Relaxed crystal structures

BeGa2O4 (Pnma), relaxed in r2SCAN+U:
{"group": "Pnma", "cell": {"a": 9.751, "b": 5.694, "c": 4.546}, "sites": [["Be", "4c", 0.0937, 0.25, 0.4322], ["Ga", "4a", 0, 0, 0], ["Ga", "4c", 0.2752, 0.25, 0.9903], ["O", "4c", 0.0918, 0.25, 0.7785], ["O", "4c", 0.4377, 0.25, 0.233], ["O", "8d", 0.163, 0.0223, 0.2621]]}

BeRh2O4 (Pnma), relaxed in r2SCAN+U:
{"group": "Pnma", "cell": {"a": 10.126, "b": 5.842, "c": 4.579}, "sites": [["Be", "4c", 0.095, 0.25, 0.4363], ["Rh", "4a", 0, 0, 0], ["Rh", "4c", 0.2704, 0.25, 1.0015], ["O", "4c", 0.0962, 0.25, 0.7801], ["O", "4c", 0.446, 0.25, 0.2156], ["O", "8d", 0.1619, 0.0258, 0.2671]]}
